Relaxed structures from a DFT study of interstitial Ge in Si (Fd-3m)

They can include metastable forms and reference structures, such as a clean host or a free molecule. Learned potentials proposed many of the starting structures, and made any amorphous part.

A periodic cell (GeSi216, charge +2), relaxed in HSE06:
217
Lattice="16.3327 0 0 0 0 16.3327 0 -16.3327 0" pbc="T T T"
Si 0.656 -15.663 0.706
Si 11.575 -15.65 0.685
Si 6.147 -15.633 0.703
Si 3.413 -12.905 0.706
Si 8.857 -12.923 0.688
Si 14.288 -12.929 0.682
Si 0.679 -10.205 0.682
Si 6.13 -10.205 0.685
Si 11.572 -10.208 0.681
Si 3.401 -7.492 0.685
Si 8.851 -7.492 0.682
Si 14.291 -7.489 0.681
Si 0.673 -4.774 0.688
Si 6.118 -4.792 0.706
Si 11.575 -4.768 0.682
Si 3.383 -2.064 0.703
Si 8.875 -2.035 0.706
Si 14.289 -2.047 0.685
Si 10.213 -14.292 2.043
Si 7.489 -11.567 2.043
Si 12.93 -11.568 2.043
Si 4.765 -8.849 2.044
Si 10.212 -8.85 2.043
Si 15.651 -8.847 2.043
Si 2.042 -6.13 2.043
Si 12.933 -6.129 2.043
Si 15.65 -3.406 2.043
Si 12.932 -0.682 2.044
Si 4.761 -14.287 2.053
Si 15.64 -14.286 2.054
Si 2.036 -11.557 2.054
Si 7.495 -6.141 2.054
Si 4.769 -3.41 2.053
Si 10.224 -3.412 2.054
Si 2.038 -0.678 2.053
Si 7.493 -0.686 2.053
Si 3.403 -15.652 3.408
Si 8.854 -15.65 3.405
Si 14.287 -15.654 3.407
Si 0.679 -12.929 3.406
Si 6.13 -12.926 3.405
Si 11.572 -12.93 3.403
Si 3.404 -10.204 3.407
Si 8.851 -10.208 3.403
Si 14.292 -10.209 3.402
Si 0.68 -7.489 3.403
Si 6.126 -7.494 3.407
Si 11.572 -7.489 3.402
Si 3.401 -4.771 3.405
Si 8.851 -4.768 3.406
Si 14.291 -4.768 3.403
Si 0.677 -2.047 3.405
Si 6.128 -2.045 3.408
Si 11.577 -2.043 3.407
Si 2.04 -14.29 4.763
Si 7.49 -14.29 4.761
Si 12.932 -14.29 4.762
Si 4.765 -11.567 4.762
Si 10.212 -11.568 4.761
Si 15.651 -11.568 4.764
Si 2.04 -8.849 4.762
Si 7.491 -8.849 4.762
Si 12.932 -8.849 4.762
Si 4.765 -6.13 4.762
Si 10.212 -6.129 4.764
Si 15.651 -6.129 4.761
Si 2.04 -3.407 4.761
Si 7.49 -3.407 4.763
Si 12.932 -3.408 4.762
Si 4.765 -0.682 4.762
Si 10.213 -0.682 4.762
Si 15.65 -0.682 4.762
Si 0.677 -15.65 6.119
Si 6.128 -15.652 6.117
Si 11.577 -15.654 6.117
Si 3.401 -12.926 6.119
Si 8.851 -12.929 6.119
Si 14.291 -12.93 6.122
Si 0.68 -10.208 6.122
Si 6.126 -10.204 6.117
Si 11.572 -10.209 6.122
Si 3.404 -7.494 6.117
Si 8.851 -7.489 6.122
Si 14.292 -7.489 6.122
Si 0.679 -4.768 6.119
Si 6.13 -4.771 6.119
Si 11.572 -4.768 6.122
Si 3.403 -2.045 6.117
Si 8.854 -2.047 6.119
Si 14.287 -2.043 6.117
Si 4.769 -14.287 7.471
Si 10.224 -14.286 7.47
Si 15.651 -14.292 7.481
Si 2.042 -11.567 7.481
Si 7.495 -11.557 7.47
Si 12.933 -11.568 7.482
Si 15.651 -8.85 7.482
Si 4.765 -8.849 7.481
Si 10.212 -8.847 7.482
Si 2.036 -6.141 7.47
Si 7.489 -6.13 7.481
Si 12.93 -6.129 7.482
Si 4.761 -3.41 7.471
Si 10.213 -3.406 7.481
Si 15.64 -3.412 7.47
Si 2.037 -0.686 7.471
Si 7.493 -0.678 7.471
Si 12.932 -0.682 7.481
Si 8.875 -15.663 8.819
Si 14.288 -15.65 8.84
Si 3.383 -15.633 8.821
Si 0.673 -12.923 8.837
Si 6.118 -12.905 8.819
Si 11.575 -12.929 8.842
Si 3.401 -10.205 8.84
Si 8.851 -10.205 8.842
Si 14.291 -10.208 8.843
Si 0.679 -7.492 8.842
Si 6.13 -7.492 8.84
Si 11.572 -7.489 8.843
Si 3.413 -4.792 8.819
Si 8.857 -4.774 8.837
Si 14.288 -4.768 8.842
Si 6.147 -2.064 8.821
Si 0.655 -2.035 8.819
Si 11.575 -2.047 8.84
Si 7.569 -14.212 10.125
Si 1.962 -3.485 10.125
Si 4.765 -0.682 10.136
Si 2.033 -14.283 10.197
Si 12.933 -14.29 10.204
Si 4.769 -11.557 10.201
Si 10.224 -11.556 10.199
Si 15.651 -11.567 10.205
Si 2.04 -8.85 10.204
Si 7.49 -8.848 10.204
Si 12.932 -8.849 10.203
Si 4.761 -6.14 10.201
Si 10.213 -6.13 10.205
Si 15.64 -6.141 10.199
Si 7.497 -3.414 10.197
Si 12.931 -3.407 10.204
Si 10.223 -0.678 10.201
Si 15.64 -0.686 10.201
Si 0.658 -15.633 11.547
Si 6.212 -15.568 11.482
Si 3.383 -12.907 11.547
Si 6.147 -4.79 11.547
Si 3.319 -2.129 11.482
Si 8.873 -2.064 11.547
Si 11.577 -15.652 11.566
Si 8.875 -12.905 11.576
Si 14.289 -12.926 11.564
Si 0.677 -10.205 11.564
Si 6.128 -10.203 11.566
Si 11.577 -10.204 11.567
Si 3.403 -7.494 11.566
Si 8.854 -7.492 11.564
Si 14.287 -7.494 11.567
Si 0.655 -4.792 11.576
Si 11.575 -4.771 11.564
Si 14.286 -2.045 11.566
Si 10.223 -14.287 12.925
Si 15.64 -14.287 12.933
Si 4.765 -14.222 12.928
Si 2.038 -11.557 12.933
Si 7.493 -11.557 12.925
Si 12.932 -11.567 12.929
Si 4.765 -8.849 12.929
Si 10.213 -8.849 12.929
Si 15.65 -8.849 12.929
Si 2.037 -6.14 12.925
Si 7.493 -6.14 12.933
Si 12.932 -6.13 12.928
Si 4.765 -3.475 12.929
Si 10.223 -3.41 12.933
Si 15.64 -3.41 12.925
Si 1.973 -0.682 12.928
Ge 4.765 -0.682 12.928
Si 7.558 -0.682 12.929
Si 12.932 -0.682 12.929
Si 14.286 -15.652 14.291
Si 8.873 -15.633 14.311
Si 0.656 -12.905 14.281
Si 6.147 -12.907 14.311
Si 11.575 -12.926 14.293
Si 3.403 -10.203 14.291
Si 8.854 -10.205 14.293
Si 14.287 -10.204 14.29
Si 0.677 -7.492 14.293
Si 6.128 -7.494 14.291
Si 11.577 -7.494 14.29
Si 3.383 -4.79 14.311
Si 8.875 -4.792 14.281
Si 14.288 -4.771 14.293
Si 0.658 -2.064 14.311
Si 11.577 -2.045 14.291
Si 3.319 -15.568 14.375
Si 6.212 -2.129 14.375
Si 7.497 -14.283 15.66
Si 12.931 -14.29 15.654
Si 1.962 -14.212 15.732
Si 4.761 -11.557 15.656
Si 10.213 -11.567 15.652
Si 15.64 -11.557 15.658
Si 2.04 -8.848 15.654
Si 7.49 -8.85 15.654
Si 12.932 -8.849 15.654
Si 4.769 -6.14 15.656
Si 10.224 -6.141 15.658
Si 15.651 -6.13 15.652
Si 7.569 -3.485 15.732
Si 2.033 -3.414 15.66
Si 12.933 -3.407 15.654
Si 4.765 -0.682 15.721
Si 10.223 -0.686 15.656
Si 15.64 -0.678 15.656

A periodic cell (GeSi216, charge +1, net moment 1 μB), relaxed in HSE06:
217
Lattice="16.3327 0 0 0 0 16.3327 0 -16.3327 0" pbc="T T T"
Si 0.646 -15.643 0.645
Si 11.573 -15.656 0.685
Si 6.121 -15.647 0.671
Si 3.396 -12.912 0.661
Si 8.849 -12.934 0.686
Si 14.287 -12.926 0.681
Si 0.68 -10.206 0.679
Si 6.124 -10.206 0.679
Si 11.57 -10.207 0.684
Si 3.403 -7.489 0.682
Si 8.85 -7.488 0.684
Si 14.293 -7.487 0.682
Si 0.681 -4.767 0.681
Si 6.127 -4.769 0.679
Si 11.577 -4.767 0.684
Si 3.393 -2.041 0.667
Si 8.85 -2.047 0.68
Si 14.291 -2.045 0.682
Si 4.758 -14.269 2.01
Si 10.212 -14.296 2.046
Si 15.645 -14.288 2.037
Si 2.04 -11.564 2.039
Si 7.486 -11.562 2.032
Si 12.928 -11.568 2.043
Si 4.765 -8.848 2.042
Si 10.209 -8.849 2.045
Si 15.652 -8.848 2.042
Si 2.041 -6.129 2.04
Si 7.486 -6.13 2.04
Si 12.932 -6.13 2.046
Si 4.748 -3.412 2.025
Si 10.218 -3.402 2.038
Si 15.648 -3.41 2.038
Si 1.979 -0.689 1.979
Si 7.483 -0.678 2.026
Si 12.932 -0.683 2.046
Si 3.275 -15.583 3.275
Si 8.847 -15.666 3.398
Si 14.292 -15.651 3.402
Si 0.662 -12.912 3.396
Si 6.118 -12.916 3.383
Si 11.57 -12.932 3.406
Si 3.403 -10.207 3.402
Si 8.846 -10.21 3.402
Si 14.285 -10.204 3.402
Si 0.682 -7.489 3.402
Si 6.128 -7.491 3.402
Si 11.571 -7.491 3.404
Si 3.402 -4.77 3.401
Si 8.868 -4.777 3.385
Si 14.294 -4.77 3.403
Si 11.576 -2.05 3.41
Si 0.667 -2.041 3.392
Si 6.097 -2.024 3.369
Si 4.603 -0.604 4.602
Si 7.502 -14.266 4.724
Si 2.025 -3.412 4.748
Si 7.479 -3.415 4.745
Si 2.011 -14.269 4.757
Si 12.94 -14.284 4.764
Si 4.764 -11.568 4.763
Si 10.209 -11.57 4.763
Si 15.644 -11.557 4.763
Si 7.488 -8.851 4.764
Si 2.042 -8.848 4.764
Si 12.929 -8.849 4.767
Si 4.761 -6.137 4.761
Si 10.214 -6.133 4.768
Si 15.655 -6.131 4.765
Si 12.94 -3.411 4.77
Si 10.234 -0.661 4.77
Si 15.649 -0.682 4.763
Si 5.946 -15.499 5.945
Si 0.672 -15.647 6.12
Si 11.596 -15.647 6.135
Si 3.384 -12.916 6.118
Si 8.844 -12.926 6.127
Si 14.296 -12.924 6.128
Si 0.68 -10.206 6.123
Si 6.125 -10.208 6.124
Si 11.571 -10.212 6.128
Si 3.403 -7.491 6.128
Si 8.853 -7.495 6.125
Si 14.306 -7.502 6.126
Si 0.679 -4.769 6.126
Si 6.126 -4.787 6.125
Si 11.615 -4.81 6.125
Si 8.995 -2.139 6.122
Si 3.369 -2.024 6.096
Si 14.298 -2.047 6.128
Ge 6.368 -1.513 6.368
Si 4.725 -14.266 7.502
Si 10.251 -14.254 7.47
Si 15.653 -14.288 7.488
Si 2.032 -11.562 7.485
Si 7.488 -11.565 7.487
Si 12.944 -11.559 7.489
Si 4.764 -8.851 7.487
Si 10.214 -8.852 7.489
Si 15.663 -8.851 7.49
Si 12.96 -6.155 7.498
Si 2.041 -6.131 7.485
Si 7.489 -6.145 7.488
Si 10.286 -3.481 7.531
Si 4.745 -3.415 7.479
Si 15.656 -3.408 7.489
Si 2.027 -0.679 7.483
Si 12.945 -0.685 7.494
Si 8.018 -1.019 8.017
Si 3.399 -15.666 8.847
Si 0.686 -12.934 8.848
Si 6.128 -12.926 8.844
Si 3.402 -10.21 8.846
Si 0.684 -7.488 8.85
Si 0.68 -2.047 8.85
Si 14.3 -15.652 8.854
Si 11.593 -12.912 8.859
Si 8.852 -10.209 8.851
Si 14.305 -10.207 8.852
Si 6.125 -7.495 8.852
Si 11.581 -7.501 8.853
Si 3.385 -4.777 8.868
Si 8.859 -4.803 8.858
Si 14.3 -4.77 8.853
Si 11.589 -2.038 8.866
Si 8.985 -15.515 8.984
Si 6.123 -2.139 8.994
Si 2.046 -14.296 10.212
Si 7.47 -14.255 10.25
Si 12.943 -14.29 10.217
Si 4.764 -11.57 10.208
Si 10.215 -11.565 10.214
Si 15.661 -11.572 10.211
Si 7.49 -8.852 10.213
Si 12.941 -8.855 10.216
Si 2.045 -8.849 10.208
Si 4.769 -6.133 10.214
Si 10.224 -6.148 10.223
Si 15.66 -6.128 10.214
Si 2.039 -3.402 10.217
Si 12.944 -3.408 10.22
Si 4.771 -0.661 10.234
Si 15.658 -0.683 10.213
Si 7.532 -3.481 10.285
Si 10.272 -0.67 10.272
Si 0.686 -15.656 11.572
Si 6.135 -15.647 11.596
Si 11.619 -15.644 11.618
Si 3.406 -12.932 11.569
Si 8.859 -12.912 11.593
Si 14.301 -12.928 11.573
Si 0.685 -10.207 11.569
Si 6.128 -10.212 11.571
Si 11.579 -10.211 11.578
Si 3.405 -7.491 11.57
Si 8.854 -7.501 11.581
Si 14.297 -7.487 11.574
Si 0.684 -4.767 11.577
Si 6.126 -4.81 11.615
Si 11.576 -4.768 11.576
Si 3.41 -2.05 11.576
Si 8.867 -2.038 11.588
Si 14.303 -2.045 11.578
Si 4.764 -14.284 12.94
Si 10.217 -14.29 12.943
Si 15.658 -14.293 12.931
Si 2.044 -11.568 12.927
Si 7.49 -11.559 12.944
Si 12.937 -11.574 12.936
Si 10.217 -8.855 12.941
Si 4.767 -8.849 12.929
Si 15.656 -8.849 12.933
Si 2.046 -6.13 12.931
Si 12.936 -6.128 12.936
Si 4.771 -3.411 12.939
Si 10.221 -3.408 12.943
Si 15.657 -3.409 12.935
Si 2.047 -0.683 12.932
Si 7.495 -0.686 12.945
Si 7.499 -6.155 12.959
Si 12.956 -0.689 12.955
Si 3.403 -15.651 14.292
Si 8.854 -15.652 14.299
Si 14.297 -15.649 14.296
Si 0.681 -12.926 14.287
Si 6.128 -12.924 14.296
Si 11.574 -12.928 14.301
Si 3.402 -10.204 14.285
Si 8.852 -10.207 14.304
Si 14.295 -10.208 14.294
Si 0.683 -7.487 14.292
Si 6.126 -7.502 14.305
Si 11.574 -7.487 14.297
Si 3.404 -4.77 14.294
Si 8.854 -4.77 14.299
Si 14.296 -4.766 14.295
Si 0.682 -2.045 14.29
Si 6.128 -2.047 14.297
Si 11.578 -2.045 14.302
Si 2.038 -14.288 15.644
Si 4.764 -11.557 15.643
Si 2.039 -3.41 15.647
Si 4.763 -0.682 15.649
Si 15.64 -0.686 15.639
Si 7.489 -14.288 15.652
Si 12.932 -14.293 15.657
Si 10.212 -11.572 15.661
Si 15.654 -11.57 15.653
Si 7.49 -8.851 15.662
Si 2.043 -8.848 15.651
Si 12.933 -8.849 15.656
Si 4.765 -6.131 15.654
Si 10.214 -6.128 15.66
Si 15.654 -6.128 15.654
Si 7.49 -3.408 15.655
Si 12.936 -3.409 15.657
Si 10.213 -0.683 15.657

A periodic cell (GeSi216), relaxed in HSE06:
217
Lattice="16.3327 0 0 0 0 16.3327 0 -16.3327 0" pbc="T T T"
Si 0.692 -15.646 0.67
Si 6.125 -15.638 0.708
Si 11.576 -15.648 0.692
Si 3.397 -12.941 0.67
Si 8.845 -12.92 0.691
Si 14.295 -12.93 0.681
Si 0.68 -10.211 0.681
Si 6.123 -10.202 0.69
Si 11.571 -10.208 0.683
Si 3.398 -7.493 0.692
Si 8.849 -7.489 0.683
Si 14.291 -7.488 0.683
Si 0.67 -4.762 0.691
Si 6.118 -4.792 0.713
Si 11.572 -4.765 0.683
Si 3.389 -2.041 0.707
Si 8.875 -2.035 0.713
Si 14.285 -2.04 0.69
Si 10.207 -14.288 2.045
Si 15.66 -14.292 2.034
Si 2.043 -11.577 2.034
Si 12.932 -11.569 2.041
Si 10.21 -8.847 2.045
Si 15.652 -8.849 2.041
Si 2.038 -6.123 2.045
Si 12.93 -6.127 2.045
Si 4.759 -14.277 2.052
Si 7.485 -11.56 2.05
Si 4.762 -8.848 2.05
Si 7.489 -6.142 2.059
Si 4.762 -3.404 2.051
Si 10.225 -3.406 2.059
Si 15.643 -3.402 2.05
Si 2.027 -0.676 2.052
Si 7.487 -0.679 2.051
Si 12.931 -0.679 2.05
Si 8.849 -15.65 3.408
Si 3.399 -15.648 3.404
Si 14.297 -15.648 3.396
Si 0.68 -12.93 3.399
Si 6.123 -12.921 3.409
Si 11.571 -12.928 3.403
Si 3.399 -10.214 3.396
Si 8.847 -10.202 3.409
Si 14.29 -10.207 3.404
Si 0.678 -7.488 3.403
Si 6.123 -7.494 3.412
Si 11.568 -7.484 3.406
Si 3.401 -4.766 3.408
Si 8.848 -4.765 3.407
Si 14.285 -4.764 3.409
Si 0.671 -2.04 3.409
Si 6.125 -2.042 3.408
Si 11.577 -2.04 3.412
Si 2.038 -14.288 4.764
Si 7.485 -14.286 4.763
Si 12.938 -14.289 4.756
Si 4.762 -11.56 4.763
Si 10.21 -11.566 4.763
Si 15.652 -11.569 4.762
Si 2.039 -8.855 4.756
Si 7.488 -8.841 4.77
Si 12.929 -8.846 4.765
Si 4.762 -6.13 4.764
Si 10.207 -6.124 4.769
Si 15.649 -6.127 4.763
Si 2.037 -3.401 4.763
Si 7.486 -3.403 4.766
Si 12.924 -3.405 4.77
Si 4.761 -0.677 4.763
Si 10.213 -0.679 4.764
Si 15.644 -0.679 4.763
Si 0.669 -15.648 6.118
Si 6.123 -15.648 6.121
Si 11.58 -15.65 6.114
Si 3.398 -12.918 6.118
Si 8.849 -12.928 6.122
Si 14.291 -12.928 6.123
Si 0.678 -10.208 6.123
Si 6.123 -10.198 6.117
Si 11.568 -10.205 6.126
Si 3.4 -7.497 6.114
Si 8.845 -7.479 6.132
Si 14.288 -7.484 6.126
Si 0.678 -4.765 6.122
Si 6.125 -4.771 6.121
Si 11.562 -4.762 6.132
Si 3.398 -2.039 6.121
Si 8.854 -2.042 6.121
Si 14.282 -2.04 6.117
Si 4.763 -14.275 7.47
Si 10.224 -14.287 7.47
Si 15.649 -14.288 7.487
Si 2.038 -11.566 7.487
Si 7.489 -11.552 7.469
Si 12.93 -11.566 7.484
Si 4.762 -8.847 7.481
Si 10.207 -8.842 7.487
Si 15.649 -8.847 7.484
Si 2.037 -6.141 7.47
Si 7.486 -6.116 7.495
Si 12.925 -6.124 7.487
Si 4.761 -3.408 7.468
Si 10.199 -3.403 7.495
Si 15.635 -3.406 7.469
Si 2.026 -0.68 7.47
Si 7.492 -0.678 7.469
Si 12.93 -0.679 7.481
Si 8.874 -15.659 8.82
Si 14.286 -15.65 8.845
Si 3.354 -15.604 8.811
Si 0.67 -12.92 8.849
Si 6.118 -12.898 8.819
Si 11.572 -12.928 8.845
Si 3.401 -10.203 8.845
Si 8.848 -10.204 8.846
Si 14.285 -10.202 8.847
Si 0.678 -7.489 8.845
Si 6.125 -7.49 8.84
Si 11.562 -7.479 8.849
Si 3.409 -4.791 8.82
Si 14.287 -4.765 8.846
Si 0.648 -2.035 8.819
Si 6.129 -2.046 8.812
Si 11.573 -2.042 8.84
Si 8.825 -4.742 8.869
Si 7.57 -14.202 10.124
Si 1.953 -3.487 10.124
Si 4.749 -0.666 10.095
Si 2.022 -14.272 10.22
Si 12.931 -14.286 10.209
Si 4.762 -11.56 10.207
Si 10.225 -11.552 10.205
Si 15.643 -11.56 10.209
Si 2.037 -8.848 10.209
Si 7.486 -8.844 10.207
Si 12.924 -8.841 10.206
Si 4.761 -6.142 10.202
Si 10.199 -6.116 10.207
Si 15.635 -6.142 10.205
Si 7.454 -3.371 10.24
Si 12.927 -3.403 10.207
Si 10.225 -0.678 10.202
Si 15.643 -0.679 10.207
Si 6.188 -15.461 11.506
Si 3.211 -2.105 11.506
Si 0.654 -15.638 11.569
Si 11.573 -15.648 11.571
Si 3.389 -12.903 11.569
Si 8.875 -12.898 11.576
Si 14.285 -12.921 11.571
Si 0.671 -10.202 11.571
Si 6.125 -10.203 11.569
Si 11.577 -10.198 11.571
Si 3.398 -7.49 11.571
Si 8.854 -7.49 11.569
Si 14.282 -7.494 11.571
Si 0.648 -4.792 11.576
Si 6.129 -4.799 11.565
Si 11.573 -4.771 11.569
Si 8.882 -2.046 11.565
Si 14.286 -2.042 11.569
Ge 5.297 -1.214 12.397
Si 10.224 -14.275 12.931
Si 15.642 -14.277 12.934
Si 4.772 -14.236 12.922
Si 2.027 -11.559 12.934
Si 7.487 -11.56 12.932
Si 12.931 -11.56 12.932
Si 4.761 -8.848 12.933
Si 10.213 -8.847 12.932
Si 15.643 -8.848 12.932
Si 2.026 -6.141 12.931
Si 7.492 -6.142 12.933
Si 12.93 -6.129 12.932
Si 4.749 -3.515 12.945
Si 10.225 -3.408 12.933
Si 15.643 -3.404 12.932
Si 1.986 -0.689 12.922
Si 7.599 -0.666 12.945
Si 12.931 -0.677 12.933
Si 3.457 -15.707 14.236
Si 8.883 -15.604 14.34
Si 14.29 -15.648 14.295
Si 0.692 -12.941 14.297
Si 6.125 -12.903 14.305
Si 11.576 -12.918 14.296
Si 3.399 -10.207 14.295
Si 8.849 -10.203 14.293
Si 14.297 -10.214 14.295
Si 0.669 -7.493 14.296
Si 6.123 -7.49 14.296
Si 11.58 -7.497 14.294
Si 3.354 -4.8 14.34
Si 8.874 -4.791 14.285
Si 14.286 -4.766 14.293
Si 0.654 -2.041 14.305
Si 11.573 -2.039 14.296
Si 6.188 -2.105 14.483
Si 2.074 -14.324 15.62
Si 7.473 -14.272 15.672
Si 12.93 -14.288 15.655
Si 4.759 -11.559 15.666
Si 10.207 -11.566 15.656
Si 15.66 -11.577 15.651
Si 12.938 -8.855 15.655
Si 2.038 -8.847 15.655
Si 7.485 -8.848 15.657
Si 4.763 -6.141 15.668
Si 10.224 -6.141 15.656
Si 15.649 -6.123 15.656
Si 7.57 -3.487 15.741
Si 2.022 -3.39 15.672
Si 12.931 -3.401 15.657
Si 4.772 -0.689 15.708
Si 10.224 -0.68 15.668
Si 15.642 -0.676 15.666

A periodic cell (GeSi216), relaxed in HSE06:
217
Lattice="16.3327 0 0 0 0 16.3327 0 -16.3327 0" pbc="T T T"
Si 6.273 -15.801 0.544
Si 3.304 -12.832 0.608
Si 8.943 -2.138 0.644
Si 11.576 -15.658 0.675
Si 0.664 -15.642 0.676
Si 8.858 -12.941 0.68
Si 14.286 -12.925 0.677
Si 6.115 -10.191 0.676
Si 11.566 -10.209 0.681
Si 0.606 -10.134 0.66
Si 3.398 -7.481 0.677
Si 8.848 -7.489 0.68
Si 14.276 -7.471 0.675
Si 0.681 -4.76 0.681
Si 6.131 -4.771 0.675
Si 11.595 -4.79 0.673
Si 3.413 -2.053 0.68
Si 14.295 -2.042 0.68
Si 10.219 -14.302 2.043
Si 15.642 -14.281 2.045
Si 7.495 -11.551 2.01
Si 12.926 -11.568 2.042
Si 1.957 -11.484 1.991
Si 4.754 -8.837 2.045
Si 10.205 -8.849 2.044
Si 15.613 -8.808 2.047
Si 2.04 -6.121 2.042
Si 7.488 -6.13 2.041
Si 12.934 -6.129 2.045
Si 10.259 -3.454 2.046
Si 4.774 -3.414 2.043
Si 15.654 -3.4 2.044
Si 7.601 -0.795 1.974
Si 2.024 -0.69 2.009
Si 12.935 -0.683 2.041
Ge 5.656 -15.183 2.751
Si 3.914 -13.442 2.764
Si 8.861 -15.685 3.38
Si 14.29 -15.651 3.405
Si 0.666 -12.898 3.385
Si 11.569 -12.931 3.405
Si 3.371 -10.193 3.385
Si 8.844 -10.209 3.41
Si 14.279 -10.198 3.403
Si 0.671 -7.474 3.403
Si 6.123 -7.485 3.405
Si 11.568 -7.487 3.404
Si 3.404 -4.764 3.405
Si 8.858 -4.776 3.402
Si 14.292 -4.763 3.404
Si 6.158 -2.056 3.38
Si 11.582 -2.052 3.402
Si 0.681 -2.038 3.41
Si 3.278 -15.727 3.51
Si 6.199 -12.806 3.51
Si 7.517 -14.32 4.774
Si 12.93 -14.291 4.767
Si 1.991 -14.248 4.796
Si 10.209 -11.571 4.767
Si 15.638 -11.559 4.763
Si 4.721 -11.519 4.796
Si 2.032 -8.833 4.763
Si 7.481 -8.845 4.77
Si 12.925 -8.844 4.769
Si 4.763 -6.124 4.767
Si 10.211 -6.131 4.768
Si 15.649 -6.119 4.768
Si 2.043 -3.404 4.767
Si 7.496 -3.416 4.761
Si 12.936 -3.406 4.768
Si 4.792 -0.712 4.774
Si 10.221 -0.69 4.761
Si 15.65 -0.675 4.77
Si 6.125 -15.652 6.138
Si 11.571 -15.655 6.127
Si 3.399 -12.926 6.147
Si 8.867 -12.931 6.141
Si 14.286 -12.927 6.128
Si 0.678 -10.206 6.123
Si 11.566 -10.206 6.126
Si 3.399 -7.481 6.128
Si 8.848 -7.488 6.126
Si 14.29 -7.485 6.125
Si 0.679 -4.761 6.126
Si 6.127 -4.766 6.127
Si 11.57 -4.765 6.124
Si 3.403 -2.062 6.141
Si 8.849 -2.043 6.121
Si 14.293 -2.042 6.126
Si 0.649 -15.645 6.154
Si 6.118 -10.176 6.155
Si 4.764 -14.291 7.499
Si 10.22 -14.294 7.498
Si 15.63 -14.285 7.508
Si 2.035 -11.563 7.498
Si 7.484 -11.568 7.483
Si 12.926 -11.567 7.488
Si 10.204 -8.85 7.488
Si 4.758 -8.825 7.508
Si 15.651 -8.846 7.486
Si 2.04 -6.121 7.488
Si 7.486 -6.127 7.487
Si 12.93 -6.125 7.486
Si 4.767 -3.415 7.498
Si 10.209 -3.404 7.484
Si 15.655 -3.399 7.488
Si 2.04 -0.679 7.483
Si 7.489 -0.684 7.491
Si 12.932 -0.681 7.487
Si 3.399 -15.655 8.849
Si 8.85 -15.654 8.849
Si 6.128 -12.927 8.849
Si 8.843 -10.213 8.847
Si 14.29 -10.207 8.846
Si 0.679 -7.484 8.846
Si 11.568 -7.488 8.845
Si 8.849 -4.765 8.845
Si 14.293 -4.763 8.845
Si 0.686 -2.037 8.847
Si 6.126 -2.045 8.849
Si 11.571 -2.044 8.845
Si 14.282 -15.652 8.858
Si 0.674 -12.928 8.854
Si 11.574 -12.931 8.854
Si 3.4 -10.202 8.854
Si 6.125 -7.476 8.858
Si 3.403 -4.769 8.854
Si 2.04 -14.29 10.209
Si 7.487 -14.292 10.208
Si 12.93 -14.291 10.215
Si 4.763 -11.568 10.209
Si 10.205 -11.572 10.207
Si 15.648 -11.565 10.212
Si 7.484 -8.851 10.207
Si 2.038 -8.843 10.212
Si 12.928 -8.847 10.207
Si 4.763 -6.125 10.215
Si 10.209 -6.127 10.206
Si 15.652 -6.123 10.207
Si 2.044 -3.4 10.207
Si 7.489 -3.406 10.207
Si 12.933 -3.404 10.206
Si 4.765 -0.682 10.208
Si 10.211 -0.684 10.207
Si 15.656 -0.678 10.207
Si 6.127 -15.655 11.568
Si 11.574 -15.656 11.564
Si 0.68 -15.65 11.57
Si 3.401 -12.929 11.569
Si 8.848 -12.934 11.57
Si 14.288 -12.928 11.57
Si 0.677 -10.205 11.572
Si 6.122 -10.208 11.57
Si 11.565 -10.21 11.564
Si 3.401 -7.483 11.57
Si 8.848 -7.493 11.563
Si 14.29 -7.485 11.566
Si 0.682 -4.76 11.564
Si 6.128 -4.769 11.564
Si 11.572 -4.767 11.565
Si 3.407 -2.043 11.57
Si 8.851 -2.046 11.567
Si 14.298 -2.043 11.563
Si 4.765 -14.292 12.927
Si 10.219 -14.296 12.921
Si 15.649 -14.287 12.928
Si 2.04 -11.568 12.931
Si 7.485 -11.571 12.928
Si 12.923 -11.568 12.925
Si 10.206 -8.851 12.927
Si 4.76 -8.844 12.928
Si 15.649 -8.843 12.93
Si 2.041 -6.118 12.925
Si 7.488 -6.134 12.92
Si 12.931 -6.126 12.929
Si 4.769 -3.414 12.921
Si 10.213 -3.407 12.927
Si 15.656 -3.401 12.927
Si 2.044 -0.68 12.928
Si 7.49 -0.685 12.927
Si 12.94 -0.683 12.92
Si 3.405 -15.651 14.288
Si 8.869 -15.662 14.276
Si 14.291 -15.651 14.286
Si 0.672 -12.924 14.289
Si 6.124 -12.933 14.288
Si 11.569 -12.932 14.288
Si 3.397 -10.199 14.289
Si 8.845 -10.211 14.29
Si 14.28 -10.206 14.283
Si 0.678 -7.475 14.283
Si 6.124 -7.486 14.286
Si 11.568 -7.491 14.286
Si 3.405 -4.764 14.288
Si 8.853 -4.781 14.278
Si 14.296 -4.763 14.286
Si 6.135 -2.064 14.276
Si 0.684 -2.04 14.29
Si 11.586 -2.048 14.278
Si 2.025 -14.299 15.639
Si 7.52 -14.285 15.619
Si 12.931 -14.292 15.648
Si 4.772 -11.553 15.639
Si 10.209 -11.571 15.65
Si 15.637 -11.559 15.645
Si 2.031 -8.832 15.645
Si 7.486 -8.844 15.646
Si 4.764 -6.126 15.648
Si 10.212 -6.133 15.649
Si 2.043 -3.403 15.65
Si 7.499 -3.426 15.639
Si 12.938 -3.407 15.649
Si 4.757 -0.715 15.619
Si 10.232 -0.694 15.639
Si 15.649 -0.681 15.646
Si 12.926 -8.847 15.651
Si 15.652 -6.12 15.651
